Relaxed surfaces of PbPd6Te (Fm-3m)

Miller indices refer to the conventional cell with roughly a = 8.1 Å. A slab's termination, or an adsorbate's site, needn't be the most stable one. Unless it was free, the lattice is the bulk crystal's, which may come from another functional.

A (111) slab (2 Pb, 12 Pd and 2 Te atoms), relaxed in RPBE with the first 8 atoms held:
16
Lattice="5.8598 0 0 -2.9299 5.0747 0 0 0 21.5968" pbc="T T F"
Pb 0 0 9.602
Pd 2.93 0 9.602
Pd -1.465 2.537 9.602
Pd 1.465 2.537 9.602
Pd 0 1.692 11.995
Te 2.93 1.692 11.995
Pd -1.465 4.229 11.995
Pd 1.465 4.229 11.995
Pd 1.477 0.853 7.258
Pd 4.383 0.853 7.258
Te 0 3.383 7.296
Pd 2.93 3.37 7.258
Pd 1.464 0.845 14.284
Pd 4.396 0.845 14.284
Pd 2.93 3.385 14.284
Pb 0 3.383 14.528

A (111) slab with H added as an adsorbate (1 H, 2 Pb, 12 Pd and 2 Te atoms), relaxed in RPBE with the first 8 atoms held:
17
Lattice="5.8598 0 0 -2.9299 5.0747 0 0 0 21.5968" pbc="T T F"
Pb 0 3.383 5.819
Pd 1.464 0.845 6.063
Pd 4.396 0.845 6.063
Pd 2.93 3.385 6.063
Pd 0 1.692 8.352
Te 2.93 1.692 8.352
Pd -1.465 4.229 8.352
Pd 1.465 4.229 8.352
Pb 5.857 0 10.746
Pd 4.419 2.492 10.77
Pd 1.487 2.583 10.769
Pd -0.055 5.072 10.77
Te -0.002 3.383 13.028
Pd 4.313 0.688 13.173
Pd 1.367 0.994 13.172
Pd 3.104 3.395 13.174
H -0.002 0.003 13.941

A (111) slab with H added as an adsorbate (1 H, 2 Pb, 12 Pd and 2 Te atoms), relaxed in RPBE with the first 8 atoms held:
17
Lattice="5.8598 0 0 -2.9299 5.0747 0 0 0 21.5968" pbc="T T F"
Pd 1.477 0.853 6.008
Pd 4.383 0.853 6.008
Te 0 3.383 6.046
Pd 2.93 3.37 6.008
Pb 0 0 8.352
Pd 2.93 0 8.352
Pd -1.465 2.537 8.352
Pd 1.465 2.537 8.352
Te 2.93 1.692 10.659
Pd 0 1.694 10.761
Pd -1.463 4.228 10.761
Pd 1.463 4.228 10.761
Pd 1.474 0.851 13.087
Pd 4.386 0.851 13.087
Pd 2.93 3.373 13.087
Pb 0 3.383 13.231
H 2.93 1.692 13.899

A (111) slab with H added as an adsorbate (1 H, 2 Pb, 12 Pd and 2 Te atoms), relaxed in RPBE with the first 8 atoms held:
17
Lattice="5.8598 0 0 -2.9299 5.0747 0 0 0 21.5968" pbc="T T F"
Pd 1.477 0.853 6.008
Pd 4.383 0.853 6.008
Te 0 3.383 6.046
Pd 2.93 3.37 6.008
Pb 0 0 8.352
Pd 2.93 0 8.352
Pd -1.465 2.537 8.352
Pd 1.465 2.537 8.352
Pd 0 1.715 10.738
Pd -1.445 4.217 10.738
Pd 1.445 4.217 10.738
Te 2.93 1.692 10.901
Pd 1.47 0.849 13.13
Pd 4.39 0.849 13.13
Pd 2.93 3.377 13.13
Pb 0 3.383 13.31
H 0 0 13.782

A (111) slab (2 Pb, 12 Pd and 2 Te atoms), relaxed in RPBE with the first 8 atoms held:
16
Lattice="5.8598 0 0 -2.9299 5.0747 0 0 0 21.5968" pbc="T T F"
Pb 0 3.383 5.819
Pd 1.464 0.845 6.063
Pd 4.396 0.845 6.063
Pd 2.93 3.385 6.063
Pd 0 1.692 8.352
Te 2.93 1.692 8.352
Pd -1.465 4.229 8.352
Pd 1.465 4.229 8.352
Pd 2.993 0.089 10.617
Pd 1.702 2.602 10.639
Pb 0.052 0.026 10.761
Pd -1.1 2.63 11.138
Pd 1.043 1.27 13.048
Pd 3.904 0.672 13.126
Pd 2.874 3.5 13.128
Te -0.331 3.505 13.602

A (111) slab (2 Pb, 12 Pd and 2 Te atoms), relaxed in RPBE with the first 8 atoms held:
16
Lattice="5.8598 0 0 -2.9299 5.0747 0 0 0 21.5968" pbc="T T F"
Pd 1.477 0.853 6.008
Pd 4.383 0.853 6.008
Te 0 3.383 6.046
Pd 2.93 3.37 6.008
Pb 0 0 8.352
Pd 2.93 0 8.352
Pd -1.465 2.537 8.352
Pd 1.465 2.537 8.352
Pd 0 1.712 10.735
Pd -1.447 4.219 10.735
Pd 1.447 4.219 10.735
Te 2.93 1.692 10.878
Pd 1.453 0.839 13.06
Pd 4.407 0.839 13.06
Pd 2.93 3.397 13.06
Pb 0 3.383 13.289
